Relaxed structures from a DFT study of an O vacancy near the interface of amorphous SiO2 on amorphous InGaZnO4

They can include metastable forms and reference structures, such as a clean host or a free molecule. Learned potentials proposed many of the starting structures, and made any amorphous part.

A periodic cell (Ga20In20O149Si35Zn20, charge -1, net moment 1 μB), relaxed in r2SCAN:
244
Lattice="11 0 0 0 11 0 0 0 26.3236" pbc="T T T"
O 7.516 9.785 0.165
Si 9.23 9.954 0.182
O 6.731 1.886 0.399
O 1.573 7.511 0.529
O 9.535 0.439 0.594
O 4.737 3.845 0.577
Zn 0.462 5.796 0.646
Ga 6.308 0.147 0.732
Zn 8.836 2.152 0.65
O 2.271 2.526 0.682
O 2.244 10.536 0.775
O 9.547 6.044 0.956
In 5.714 5.906 1.075
O 9.869 8.881 1.223
In 8.287 7.424 1.815
Zn 3.09 3.909 1.938
Ga 0.857 8.621 1.976
In 1.953 1.034 2.188
O 9.026 3.27 2.199
O 1.08 4.706 2.192
O 6.029 10.716 2.467
O 4.336 5.41 2.673
O 2.714 8.448 2.843
Zn 4.57 9.371 2.771
Ga 10.695 3.6 2.859
O 0.033 7.385 3.13
O 0.729 10.217 3.071
O 0.412 1.966 3.244
O 5.989 2.814 3.159
O 3.123 2.552 3.437
O 3.499 10.934 3.371
Zn 7.854 2.479 3.485
O 8.103 8.465 3.638
Zn 3.657 6.963 3.74
Ga 5.539 4.479 3.8
O 7.008 5.593 3.938
Zn 7.405 10.234 3.856
In 5.047 1.186 4.037
Zn 0.833 5.831 3.965
O 8.527 0.797 4.202
Ga 2.205 9.839 4.155
O 5.133 8.185 4.273
O 10.384 4.477 4.52
In 10.611 0.587 4.613
In 9.926 8.112 4.73
Zn 6.817 7.363 4.928
O 2.447 6.11 4.965
Ga 2.547 2.193 5.169
O 6.17 10.847 5.276
O 1.706 0.547 5.377
In 8.415 4.898 5.381
O 4.764 4.537 5.465
O 7.284 3.119 5.577
O 2.638 9.001 5.704
O 10.52 9.8 5.692
O 4.231 1.841 5.923
O 8.594 6.92 5.864
Zn 5.019 9.29 5.98
O 0.192 6.98 6.095
In 7.91 1.197 6.346
O 10.086 1.822 6.294
O 1.867 3.534 6.298
Ga 3.169 4.957 6.318
Zn 10.866 3.61 6.361
Ga 1.896 7.504 6.512
Ga 5.654 3.495 6.753
O 6.209 7.918 6.948
In 1.994 10.474 7.247
O 9.447 4.744 7.303
O 3.033 6.381 7.46
Ga 10 6.606 7.495
O 8.162 10.487 7.496
O 6.13 1.807 7.609
Zn 10.034 9.786 7.575
O 4.24 10.129 7.581
Ga 4.495 0.954 7.677
O 6.596 4.902 7.664
O 4.006 3.879 7.911
Ga 7.513 8.807 7.896
O 2.731 1.242 8.227
O 1.567 8.6 8.172
Zn 10.341 1.622 8.335
O 9.213 8.101 8.29
Ga 2.377 3.02 8.445
Zn 5.643 6.589 8.365
O 0.295 10.958 8.437
O 8.483 2.206 8.466
Ga 7.97 4.02 8.6
O 0.535 3.22 8.753
O 0.358 6.134 8.775
Ga 6.827 1.455 9.406
In 2.273 6.949 9.405
O 4.343 7.619 9.502
O 6.83 9.071 9.606
O 5.032 0.71 9.695
Ga 10.767 4.657 9.662
In 4.751 9.604 9.741
Zn 4.826 4.098 9.841
O 6.615 3.291 9.925
O 8.933 4.89 9.944
Zn 0.908 9.639 9.956
O 3.11 3.038 10.248
O 6.271 6.095 10.436
O 3.471 5.555 10.598
O 2.828 10.116 10.742
O 7.665 0.702 10.876
In 8.365 9.633 10.871
O 10.316 10.335 10.863
In 3.132 1.124 10.96
O 1.365 8.008 11.085
Ga 7.919 5.854 11.216
O 0.518 4.976 11.331
Ga 4.766 6.738 11.312
O 9.758 2.529 11.431
Zn 2.345 4.267 11.532
O 8.965 7.3 11.669
Ga 10.569 0.906 11.816
In 7.724 2.69 11.79
O 1.264 1.611 11.968
O 4.749 8.507 12.039
In 0.119 6.921 12.344
O 5.698 2.539 12.359
Zn 10.552 3.853 12.617
O 7.612 4.661 12.599
In 2.674 8.948 12.703
O 7.564 9.485 12.802
O 3.592 1.127 13.055
O 4.56 5.739 13.092
O 9.922 0.079 13.416
O 2.17 6.883 13.392
Si 5.095 1.554 13.533
O 2.444 4.183 13.47
Zn 8.499 7.92 13.539
Ga 5.746 9.218 13.502
O 5.924 0.152 13.633
Zn 7.904 0.238 13.632
O 10.242 5.516 13.665
O 10.392 8.411 13.713
O 1.363 10.177 13.773
In 5.947 4.234 13.889
Si 3.101 5.643 13.892
In 1.888 2.047 13.981
O 8.2 2.121 14.011
O 10.845 2.713 14.156
Si 10.825 9.909 14.152
O 6.631 7.783 14.4
O 4.063 9.241 14.496
O 5.085 2.543 14.788
Si 9.446 2.572 14.972
Si 9.742 5.475 15.197
O 8.636 6.667 15.413
O 9.069 4.05 15.543
O 6.334 5.32 15.535
O 3.39 5.679 15.49
Si 6.984 6.75 15.612
O 10.371 10.065 15.723
O 2.09 2.051 15.968
Si 4.041 9.73 16.052
O 9.704 1.589 16.229
O 0.004 5.717 16.166
O 5.361 10.647 16.233
O 2.73 10.55 16.505
O 7.893 10.788 16.468
Si 9.495 0.047 16.656
Si 3.571 5.15 17.009
O 6.639 7.423 17.041
Si 2.46 1.038 17.132
O 4.384 3.779 17.064
O 4.218 8.508 17.085
Si 6.497 0.227 17.197
O 6.312 1.827 17.365
O 2.078 4.969 17.641
Si 0.573 5.555 17.652
Si 4.96 2.558 17.916
Si 5.244 7.534 17.858
O 3.786 1.447 17.997
O 4.423 6.155 17.964
O 1.266 0.977 18.229
O 9.91 10.829 18.199
O 0.597 7.054 18.284
O 10.59 4.617 18.546
O 6.421 10.572 18.674
Si 10.919 0.763 19.064
O 10.096 2.134 19.343
O 5.719 8.11 19.309
O 5.363 3.113 19.397
O 2.63 8.181 19.612
Si 1.19 7.442 19.72
Si 10.356 3.647 19.817
Si 5.888 9.638 19.861
O 3.131 4.03 20.424
O 4.393 10.008 20.39
O 0.281 0.073 20.477
O 0.191 8.442 20.509
Si 4.716 3.883 20.642
O 1.394 6.089 20.567
O 0.669 3.594 20.746
O 9.133 4.199 20.761
O 5.266 5.401 20.821
Si 3.362 8.874 20.89
Si 1.817 4.641 21.112
O 6.85 9.82 21.139
Si 0.624 9.768 21.349
O 2.199 9.627 21.729
O 4.079 7.688 21.753
O 4.985 3.07 22.011
Si 5.061 6.436 22.044
Si 8.852 4.016 22.346
O 6.552 6.958 22.356
O 7.554 3.106 22.58
O 6.127 0.876 22.726
O 2.005 4.822 22.7
O 10.841 9.845 22.741
Si 6.788 10.405 22.664
O 8.931 8.053 22.9
Si 6.118 2.459 22.98
O 10.19 3.451 23.039
O 8.34 10.612 23.117
O 8.571 5.442 23.165
O 4.47 5.606 23.331
Si 7.851 6.928 23.277
Si 9.455 9.5 23.453
O 6.016 9.393 23.626
Si 3.022 5.103 23.914
O 5.752 2.813 24.513
Si 10.652 3.43 24.604
O 3.061 3.713 24.747
O 0.833 2.351 24.783
O 2.507 6.364 24.797
O 7.487 7.017 24.866
O 3.065 0.953 25.017
O 9.71 9.456 25.035
O 2.888 9.099 25.067
O 10.985 4.927 25.179
Si 2.343 2.389 25.393
O 9.252 3.112 25.376
In 6.021 8.547 25.442
In 8.779 5.243 25.591
Si 2.819 7.618 25.777
Si 3.218 10.531 25.829
Si 5.973 3.222 26.072
O 6.963 4.515 26.181
O 4.841 10.352 26.206
O 4.4 7.399 26.299

A periodic cell (Ga20In20O149Si35Zn20, charge +1, net moment 1 μB), relaxed in r2SCAN:
244
Lattice="11 0 0 0 11 0 0 0 26.3236" pbc="T T T"
O 4.496 3.106 0.068
Si 9.014 9.566 0.136
O 8.48 0.078 0.425
O 6.818 1.913 0.45
In 4.786 5.403 0.415
O 1.515 7.68 0.508
O 7.612 8.73 0.486
Zn 8.856 2.012 0.586
Zn 0.375 5.924 0.63
Ga 6.568 0.121 0.75
O 2.227 2.8 1.022
O 9.391 5.998 0.983
O 10.087 9.042 1.216
O 3.156 10.77 1.162
In 8.724 7.496 2.089
Ga 0.827 8.678 2.071
O 8.996 3.107 2.156
In 2.098 1.149 2.347
O 0.814 4.91 2.31
O 5.997 10.73 2.419
Zn 2.606 4.118 2.482
O 4.173 5.352 2.529
Zn 4.356 9.575 2.617
Ga 10.557 3.633 2.907
O 2.547 8.504 2.93
O 0.774 10.383 3.034
O 5.924 2.873 3.096
O 10.765 7.5 3.184
O 0.436 2.076 3.315
Zn 7.776 2.487 3.482
O 3.1 2.63 3.655
Ga 5.48 4.566 3.676
Zn 3.607 7.025 3.7
O 8.042 8.533 3.704
O 3.504 10.989 3.707
Zn 7.296 10.29 3.847
O 6.952 5.661 3.901
In 5.058 1.291 4.111
Zn 0.578 5.939 4.145
O 8.508 0.799 4.191
O 5.042 8.269 4.178
Ga 2.116 9.914 4.28
In 10.585 0.665 4.63
O 10.182 4.497 4.555
O 2.376 6.072 4.842
Zn 6.68 7.401 4.897
In 9.78 8.219 4.938
O 6.137 10.909 5.3
Ga 2.53 2.188 5.352
O 4.737 4.596 5.394
O 1.645 0.585 5.5
O 7.198 3.078 5.523
In 8.216 4.929 5.489
O 10.657 9.844 5.707
O 2.604 9 5.759
O 8.473 6.948 5.911
Zn 4.934 9.332 5.933
O 4.258 1.928 6.02
O 0.133 6.952 6.08
Ga 3.131 5.01 6.241
O 10.043 1.844 6.314
In 7.881 1.211 6.369
O 1.814 3.59 6.361
Zn 10.794 3.635 6.359
Ga 1.81 7.549 6.559
Ga 5.553 3.476 6.715
O 6.14 7.945 6.919
O 9.403 4.749 7.303
O 8.204 10.399 7.308
In 1.993 10.48 7.336
O 2.96 6.401 7.408
O 6.129 1.805 7.647
O 6.607 4.885 7.565
Ga 9.979 6.569 7.554
Zn 10.057 9.807 7.619
O 4.207 10.143 7.589
Ga 4.496 0.953 7.754
O 3.993 3.946 7.9
Ga 7.497 8.79 7.854
O 2.717 1.293 8.218
O 1.473 8.593 8.185
Zn 5.625 6.58 8.329
O 9.212 8.101 8.26
Zn 10.328 1.644 8.37
Ga 2.36 3.076 8.442
O 8.465 2.199 8.464
O 0.286 10.985 8.485
Ga 7.921 4.005 8.614
O 0.515 3.221 8.779
O 0.353 6.098 8.771
Ga 6.788 1.479 9.44
In 2.251 6.947 9.404
O 4.32 7.609 9.45
O 6.843 9.118 9.562
O 5 0.698 9.714
Ga 10.737 4.639 9.691
In 4.75 9.581 9.771
O 6.593 3.314 9.92
Zn 4.805 4.1 9.854
O 8.907 4.917 9.909
Zn 0.86 9.641 10.017
O 3.101 3.042 10.233
O 6.251 6.092 10.386
O 3.435 5.554 10.571
O 2.797 10.109 10.701
O 7.643 0.701 10.859
In 3.072 1.122 10.946
In 8.324 9.645 10.924
O 10.267 10.351 10.869
O 1.341 7.998 11.073
Ga 7.89 5.838 11.211
O 0.497 4.979 11.337
Ga 4.749 6.715 11.29
O 9.739 2.544 11.419
Zn 2.318 4.252 11.522
O 8.937 7.286 11.663
Ga 10.531 0.917 11.843
In 7.718 2.639 11.849
O 1.231 1.62 11.957
O 4.753 8.509 11.962
O 5.669 2.506 12.312
In 0.109 6.912 12.358
Zn 10.545 3.854 12.637
O 7.584 4.638 12.577
In 2.665 8.937 12.685
O 7.575 9.479 12.855
O 3.558 1.087 13.017
O 4.54 5.711 13.035
O 2.166 6.867 13.348
O 9.887 0.072 13.424
O 2.428 4.154 13.445
Si 5.065 1.512 13.484
Zn 8.496 7.883 13.547
Ga 5.741 9.183 13.468
O 5.901 0.122 13.596
O 10.274 5.512 13.699
O 10.389 8.41 13.697
O 1.347 10.189 13.706
Zn 7.875 0.187 13.855
In 5.906 4.193 13.862
Si 3.085 5.619 13.852
In 1.872 2.007 13.994
O 8.184 2.112 14.029
O 10.828 2.689 14.141
Si 10.822 9.909 14.131
O 6.574 7.689 14.305
O 4.045 9.197 14.418
O 5.045 2.495 14.738
Si 9.439 2.573 14.982
Si 9.741 5.478 15.225
O 3.383 5.647 15.438
O 8.61 6.663 15.364
O 9.068 4.049 15.545
O 6.339 5.25 15.5
Si 6.95 6.698 15.547
O 10.415 10.071 15.711
O 1.973 1.958 15.99
Si 4.017 9.65 15.991
O 9.71 1.594 16.237
O 5.365 10.524 16.184
O 10.948 5.734 16.253
O 7.897 10.8 16.269
O 2.723 10.488 16.428
Si 9.498 0.042 16.615
O 4.371 3.687 16.938
Si 3.556 5.054 16.936
O 6.585 7.388 16.953
O 4.143 8.392 16.979
Si 6.51 0.155 17.102
Si 2.412 0.934 17.126
O 6.269 1.738 17.315
O 2.074 4.808 17.561
Si 0.594 5.441 17.693
Si 4.92 2.494 17.846
Si 5.184 7.447 17.767
O 4.394 6.055 17.899
O 3.744 1.388 17.957
O 9.808 10.79 18.169
O 1.26 0.741 18.256
O 0.717 6.885 18.417
O 6.58 10.447 18.549
O 10.641 4.47 18.582
Si 10.902 0.571 19.091
O 5.668 8.03 19.2
O 5.307 3.136 19.29
O 10.222 1.993 19.46
O 2.746 8.192 19.575
Si 5.971 9.537 19.721
Si 1.442 7.254 19.795
Si 10.477 3.52 19.876
O 4.519 10.065 20.249
O 0.162 10.74 20.45
O 1.936 5.899 20.523
Si 4.851 3.831 20.653
O 5.035 5.446 20.721
O 0.429 8.106 20.727
O 0.794 3.553 20.795
Si 3.479 8.965 20.806
O 3.287 3.587 20.928
O 9.282 4.048 20.866
O 6.962 9.531 20.984
Si 1.997 4.477 21.272
Si 0.721 9.563 21.393
O 4.243 7.847 21.713
O 2.318 9.706 21.656
O 5.699 3.203 21.863
Si 5.066 6.484 21.953
O 6.635 6.752 22.216
O 6.292 0.671 22.372
Si 9.106 3.811 22.452
Si 6.949 10.193 22.467
O 8.072 2.619 22.748
Si 6.513 2.199 22.794
O 10.993 9.579 22.832
O 1.982 4.834 22.864
O 9.012 7.792 22.89
O 8.512 10.407 22.871
O 10.497 3.49 23.192
O 8.536 5.178 23.215
Si 7.873 6.698 23.213
O 4.414 5.808 23.312
Si 9.523 9.264 23.371
O 6.246 9.243 23.541
Si 2.926 5.547 23.947
O 5.981 2.383 24.31
O 2.353 6.985 24.454
Si 10.952 3.615 24.75
O 7.425 6.797 24.782
O 1.322 2.818 24.987
O 9.574 9.308 24.99
O 10.935 5.187 25.219
O 2.853 9.524 25.236
O 3.245 1.257 25.3
O 3.074 4.585 25.28
In 6.044 8.387 25.343
O 9.588 3.117 25.567
In 8.624 5.115 25.631
Si 2.693 7.968 25.699
Si 2.805 2.823 25.803
Si 5.998 2.912 25.814
O 5.245 10.429 25.941
Si 3.603 10.814 25.937
O 6.67 4.392 25.987
O 4.247 7.543 26.201

A periodic cell (Ga20In20O149Si35Zn20, charge -1, net moment 1 μB), relaxed in r2SCAN:
244
Lattice="11 0 0 0 11 0 0 0 26.3236" pbc="T T T"
O 4.364 7.45 0.026
Si 9.279 9.959 0.098
O 6.691 4.517 0.151
O 7.575 9.801 0.18
O 9.704 0.442 0.379
O 6.905 1.818 0.355
Zn 0.47 5.75 0.548
O 1.552 7.519 0.536
Zn 8.925 2.101 0.584
O 4.551 3.022 0.629
Ga 6.328 0.143 0.73
O 1.963 2.568 0.726
O 2.264 10.508 0.837
O 9.536 5.974 0.926
O 9.999 8.97 1.182
In 5.958 6.272 1.334
Zn 3.187 3.804 1.847
In 8.77 7.465 2.03
Ga 0.892 8.671 1.963
In 1.941 1.039 2.204
O 9.114 3.188 2.159
O 1.063 4.779 2.195
O 4.419 5.359 2.546
O 6.03 10.709 2.463
Ga 10.748 3.607 2.85
Zn 4.558 9.361 2.759
O 2.643 8.42 2.883
O 10.856 7.439 3.11
O 0.721 10.242 3.114
O 6.061 2.786 3.166
O 0.5 2.02 3.379
Zn 7.917 2.447 3.443
O 3.186 2.536 3.427
O 3.5 10.908 3.37
Zn 3.646 6.898 3.663
O 8.142 8.517 3.709
Ga 5.56 4.442 3.762
O 7.015 5.595 3.888
Zn 0.786 5.885 3.92
Zn 7.376 10.258 3.878
In 5.04 1.186 4.006
O 8.554 0.783 4.237
O 5.12 8.127 4.205
Ga 2.205 9.85 4.188
O 10.359 4.5 4.501
In 10.641 0.595 4.664
O 2.422 6.115 4.917
Zn 6.807 7.359 4.913
In 9.931 8.177 4.872
Ga 2.558 2.206 5.148
O 6.112 10.827 5.265
O 1.76 0.547 5.396
O 4.771 4.566 5.423
In 8.405 4.901 5.378
O 7.283 3.128 5.592
O 2.693 8.993 5.716
O 10.683 9.815 5.788
O 4.261 1.887 5.913
O 8.575 6.917 5.879
Zn 4.973 9.265 5.952
O 0.199 6.963 6.11
O 10.108 1.838 6.317
O 1.871 3.545 6.271
Zn 10.875 3.631 6.326
Ga 3.163 4.967 6.272
In 7.929 1.227 6.371
Ga 1.904 7.515 6.509
Ga 5.633 3.486 6.726
O 6.188 7.911 6.914
O 9.45 4.738 7.299
In 1.991 10.474 7.262
O 3.034 6.377 7.434
O 8.2 10.436 7.378
Ga 10.01 6.584 7.527
Ga 4.502 0.949 7.648
O 6.136 1.797 7.619
O 4.242 10.128 7.585
O 6.588 4.892 7.656
Zn 10.057 9.792 7.653
O 4.009 3.894 7.891
Ga 7.511 8.793 7.851
O 2.746 1.252 8.206
O 1.565 8.595 8.171
Zn 5.634 6.577 8.34
O 9.21 8.09 8.288
Zn 10.362 1.642 8.352
Ga 2.394 3.026 8.438
O 8.485 2.192 8.465
O 0.318 10.977 8.484
Ga 7.965 4.01 8.592
O 0.556 3.226 8.753
O 0.366 6.126 8.793
Ga 6.806 1.455 9.425
In 2.284 6.944 9.398
O 4.352 7.613 9.488
O 6.839 9.101 9.558
O 5.025 0.706 9.707
Ga 10.775 4.643 9.674
In 4.753 9.6 9.727
Zn 4.835 4.102 9.825
O 6.621 3.291 9.926
O 8.939 4.879 9.934
Zn 0.931 9.639 9.987
O 3.126 3.035 10.241
O 6.281 6.096 10.43
O 3.479 5.552 10.59
O 2.837 10.109 10.746
O 7.673 0.693 10.872
In 8.363 9.612 10.86
O 10.315 10.313 10.868
In 3.148 1.12 10.962
O 1.382 7.993 11.09
Ga 7.926 5.842 11.211
O 0.532 4.963 11.337
Ga 4.776 6.728 11.31
O 9.773 2.518 11.421
Zn 2.362 4.259 11.53
O 8.973 7.29 11.659
Ga 10.576 0.891 11.811
In 7.739 2.68 11.793
O 1.273 1.594 11.966
O 4.758 8.493 12.039
In 0.13 6.906 12.346
O 5.713 2.52 12.359
Zn 10.568 3.836 12.62
O 7.617 4.652 12.594
In 2.686 8.931 12.712
O 7.565 9.467 12.788
O 3.604 1.115 13.056
O 4.566 5.723 13.088
O 9.928 0.066 13.411
O 2.179 6.865 13.401
Si 5.108 1.541 13.537
O 2.453 4.165 13.466
Zn 8.505 7.906 13.532
Ga 5.754 9.203 13.506
O 5.933 0.137 13.641
Zn 7.911 0.221 13.62
O 10.237 5.502 13.655
O 10.396 8.396 13.706
O 1.367 10.161 13.771
In 5.956 4.223 13.89
Si 3.111 5.623 13.896
In 1.896 2.028 13.981
O 8.21 2.105 13.999
Si 10.828 9.893 14.147
O 10.853 2.694 14.156
O 6.652 7.778 14.41
O 4.073 9.222 14.499
O 5.097 2.533 14.789
Si 9.451 2.553 14.968
Si 9.751 5.455 15.193
O 8.652 6.651 15.424
O 9.071 4.031 15.535
O 6.344 5.313 15.533
O 3.409 5.645 15.491
Si 7.001 6.739 15.621
O 10.364 10.044 15.715
O 2.095 2.026 15.968
O 0.029 5.677 16.145
Si 4.047 9.711 16.058
O 9.702 1.566 16.222
O 5.359 10.637 16.241
O 2.729 10.523 16.503
O 7.886 10.769 16.471
Si 9.488 0.024 16.651
Si 3.589 5.124 17.015
Si 2.458 1.01 17.133
O 4.405 3.755 17.087
O 6.652 7.407 17.052
O 4.231 8.488 17.087
Si 6.495 0.206 17.211
O 6.311 1.804 17.392
O 2.094 4.938 17.639
Si 0.584 5.511 17.638
Si 4.957 2.528 17.947
Si 5.255 7.516 17.867
O 3.78 1.419 18.002
O 4.434 6.136 17.966
O 1.26 0.945 18.224
O 9.905 10.797 18.19
O 0.589 7.005 18.276
O 10.596 4.567 18.516
O 6.421 10.544 18.685
Si 10.912 0.73 19.058
O 10.09 2.1 19.332
O 5.721 8.09 19.321
O 5.337 3.059 19.44
O 2.611 8.156 19.587
Si 1.181 7.399 19.71
Si 10.344 3.616 19.797
Si 5.869 9.621 19.875
O 4.362 9.983 20.371
O 0.263 0.035 20.468
O 3.109 3.968 20.483
O 0.172 8.399 20.486
O 1.407 6.058 20.57
O 0.643 3.576 20.744
Si 4.696 3.827 20.692
O 9.105 4.173 20.712
O 5.239 5.352 20.844
Si 3.336 8.845 20.871
Si 1.794 4.607 21.141
O 6.797 9.825 21.174
Si 0.601 9.723 21.331
O 4.04 7.656 21.733
O 2.174 9.592 21.713
Si 5.015 6.405 22.049
O 4.975 3.022 22.064
Si 8.809 3.975 22.294
O 6.491 6.953 22.36
O 7.558 2.996 22.5
O 1.958 4.794 22.733
O 10.81 9.779 22.716
Si 6.764 10.372 22.714
O 6.09 0.832 22.855
O 8.882 7.984 22.859
Si 6.13 2.43 23.025
O 10.158 3.46 22.999
O 8.464 5.372 23.111
O 8.33 10.562 23.125
O 4.418 5.586 23.335
Si 7.803 6.865 23.256
Si 9.425 9.417 23.417
O 6.03 9.327 23.671
Si 2.97 5.124 23.945
O 5.868 2.893 24.548
Si 10.605 3.503 24.563
O 0.785 2.417 24.738
O 2.482 6.428 24.781
O 3.002 3.787 24.864
O 7.457 6.925 24.859
O 9.682 9.308 24.995
O 2.992 0.999 25.102
O 10.93 4.987 25.133
O 2.859 9.146 25.085
O 9.179 3.188 25.337
Si 2.256 2.436 25.455
In 6.036 8.521 25.5
In 8.546 5.18 25.676
Si 2.804 7.659 25.79
Si 3.212 10.562 25.863
Si 5.918 3.082 26.177
O 4.846 10.385 26.204

A periodic cell (Ga20In20O149Si35Zn20, charge -1, net moment 1 μB), relaxed in r2SCAN:
244
Lattice="11 0 0 0 11 0 0 0 26.3236" pbc="T T T"
O 6.506 4.545 0.125
O 7.478 9.876 0.163
Si 9.156 10 0.176
O 4.548 10.457 0.241
O 6.837 1.82 0.346
O 9.671 0.426 0.607
O 4.466 2.903 0.607
O 1.104 7.6 0.554
Ga 6.205 0.147 0.72
Zn 8.827 2.068 0.681
O 1.828 2.651 0.704
Zn 0.276 5.774 0.68
O 1.871 10.55 0.768
O 3.775 7.681 0.935
In 5.629 6.454 1.061
O 9.356 5.865 1.216
O 9.694 8.899 1.258
Zn 3.182 3.778 1.773
In 1.65 1.079 2.133
Ga 0.464 8.697 2.054
In 8.487 7.385 2.244
Zn 4.28 9.349 2.233
O 9.017 3.121 2.279
O 0.893 4.886 2.335
O 4.364 5.369 2.466
O 6.01 10.829 2.505
Ga 10.58 3.729 2.98
O 2.052 8.353 3.022
O 0.461 10.387 3.123
O 3.315 10.826 3.111
O 5.995 2.898 3.167
O 3.073 2.49 3.273
O 10.452 7.491 3.291
Zn 3.357 6.935 3.387
O 0.459 2.182 3.538
Zn 7.811 2.516 3.63
In 4.829 1.226 3.68
Ga 5.554 4.578 3.699
O 4.845 8.179 3.822
O 7.911 8.588 3.932
O 7.038 5.717 3.986
Zn 0.579 6.034 4.027
Ga 2.044 9.895 4.118
Zn 7.131 10.354 4.06
O 8.418 0.797 4.404
O 10.13 4.636 4.609
In 10.565 0.64 4.681
Zn 6.434 7.442 4.702
O 2.324 6.199 4.891
Ga 2.429 2.28 5.006
In 9.729 8.333 5.066
O 1.807 0.565 5.317
O 5.583 10.876 5.271
O 4.796 4.761 5.386
O 7.28 3.174 5.612
O 4.287 2.137 5.65
In 8.208 5.108 5.67
O 2.634 9.047 5.664
Zn 4.671 9.136 5.741
O 10.795 9.875 5.843
O 1.829 3.633 6.116
Ga 3.12 5.009 6.153
O 0.141 7.054 6.169
O 10.181 1.896 6.335
Zn 10.835 3.74 6.295
O 8.511 7.153 6.35
In 8.038 1.326 6.503
Ga 1.887 7.553 6.465
Ga 5.561 3.481 6.625
O 6.003 7.878 6.638
Ga 4.647 0.74 6.9
O 8.204 10.244 6.947
In 1.987 10.51 7.242
O 9.478 4.827 7.387
O 3.127 6.433 7.354
O 4.234 10.049 7.53
O 6.098 1.676 7.583
O 6.615 4.9 7.559
Ga 7.546 8.594 7.573
Ga 10.053 6.711 7.679
Zn 10.034 9.914 7.686
O 4.037 3.962 7.831
O 2.987 1.256 7.865
Zn 5.266 6.555 7.929
O 1.616 8.598 8.174
Zn 10.447 1.729 8.379
O 8.543 2.22 8.407
Ga 2.561 2.914 8.424
O 0.363 0.041 8.495
O 9.3 8.255 8.522
Ga 7.949 3.997 8.608
O 0.713 3.228 8.713
O 0.43 6.119 8.829
O 6.843 9.076 9.253
Ga 6.59 1.379 9.433
In 2.34 6.929 9.39
O 4.42 7.533 9.442
Ga 10.847 4.592 9.648
In 4.763 9.554 9.579
Zn 4.889 4.138 9.818
O 6.613 3.227 9.857
O 5.048 0.547 10.019
O 9.001 4.743 9.964
Zn 0.988 9.574 9.988
O 3.229 2.923 10.215
O 6.349 5.938 10.53
O 7.774 0.634 10.64
O 3.518 5.499 10.563
In 8.41 9.518 10.566
O 2.848 10.029 10.734
O 10.367 10.223 10.839
In 3.274 1.025 11.069
O 1.443 7.905 11.088
O 0.603 4.854 11.318
Ga 8.009 5.726 11.252
Ga 4.859 6.653 11.29
O 9.888 2.381 11.38
Zn 2.431 4.157 11.497
O 9.099 7.145 11.624
In 7.845 2.542 11.704
Ga 10.702 0.77 11.81
O 1.391 1.489 12.003
O 4.811 8.402 12.01
O 5.84 2.421 12.34
In 0.224 6.798 12.351
O 7.623 9.403 12.525
Zn 10.602 3.744 12.595
O 7.795 4.479 12.597
In 2.773 8.841 12.697
O 4.676 5.63 13.059
O 3.73 1.064 13.154
O 2.568 4.088 13.441
O 2.288 6.78 13.366
Zn 8.603 7.922 13.386
Ga 5.866 9.143 13.414
O 10.043 10.952 13.403
Zn 8.05 0.102 13.49
O 6.089 0.055 13.622
Si 5.267 1.469 13.557
O 10.365 5.401 13.667
O 10.476 8.296 13.702
O 1.465 10.028 13.798
In 6.118 4.16 13.877
Si 3.227 5.547 13.872
In 2.002 2.002 14.023
O 8.339 1.983 13.955
O 10.955 2.609 14.12
Si 10.923 9.782 14.169
O 6.868 7.817 14.371
O 4.242 9.173 14.477
O 5.316 2.471 14.801
Si 9.557 2.455 14.941
Si 9.862 5.371 15.203
O 8.781 6.566 15.446
O 9.173 3.937 15.509
O 6.413 5.359 15.463
O 3.499 5.612 15.467
Si 7.149 6.744 15.59
O 10.42 9.944 15.723
O 2.165 2.018 16.017
Si 4.221 9.707 16.021
O 9.848 1.482 16.197
O 0.136 5.608 16.16
O 5.493 10.679 16.246
O 2.893 10.526 16.403
O 7.989 10.773 16.572
Si 9.598 10.961 16.678
Si 3.709 5.138 17.002
O 6.789 7.424 17.014
Si 2.603 0.961 17.123
O 4.492 3.747 17.054
O 4.379 8.509 17.088
Si 6.592 0.237 17.273
O 6.412 1.837 17.507
O 2.227 5.016 17.668
Si 0.699 5.54 17.658
O 4.596 6.135 17.93
Si 5.405 7.524 17.851
O 3.896 1.417 18.008
Si 5.031 2.567 17.991
O 1.468 0.72 18.242
O 10.057 10.736 18.208
O 0.639 7.044 18.278
O 10.758 4.593 18.57
O 6.479 10.557 18.736
Si 0.095 0.661 19.046
O 10.394 2.096 19.178
O 5.852 8.078 19.319
O 5.274 3.2 19.477
O 2.643 8.103 19.648
Si 1.154 7.462 19.74
Si 10.509 3.565 19.786
Si 5.939 9.604 19.905
O 4.415 9.938 20.361
O 0.363 0.12 20.539
O 0.187 8.536 20.465
O 9.13 3.88 20.576
O 3.139 4.337 20.599
O 1.208 6.162 20.683
Si 4.7 3.984 20.755
O 0.712 3.629 20.869
Si 3.382 8.827 20.901
O 5.429 5.419 21.026
O 6.838 9.797 21.227
Si 1.755 4.78 21.283
Si 0.67 9.79 21.385
O 2.24 9.598 21.746
O 4.09 7.672 21.799
O 4.864 3.087 22.086
Si 8.797 4.062 22.14
Si 5.075 6.462 22.214
O 8.645 5.645 22.416
O 6.2 0.983 22.637
O 7.436 3.32 22.554
O 6.467 7.106 22.703
Si 6.866 10.518 22.697
O 8.893 8.207 22.822
O 10.917 9.859 22.797
O 1.898 5.035 22.879
Si 6.085 2.54 22.991
O 10.032 3.57 23.049
O 8.444 10.762 23.048
Si 8.014 6.907 23.143
Si 9.479 9.589 23.441
O 4.391 5.647 23.461
O 6.138 9.671 23.837
Si 2.953 5.197 24.099
O 5.777 2.838 24.541
Si 10.483 3.531 24.603
O 0.69 2.466 24.704
O 7.928 6.759 24.765
O 2.954 3.762 24.855
O 9.63 9.478 25.037
O 2.851 0.986 25.12
O 2.627 6.371 25.191
O 2.781 9.084 25.242
O 10.769 4.997 25.256
In 6.315 8.331 25.319
Si 2.151 2.447 25.439
O 9.092 3.132 25.405
In 8.483 5.095 25.898
Si 3.006 10.569 25.949
Si 2.567 7.715 26.135
Si 5.831 3.055 26.159
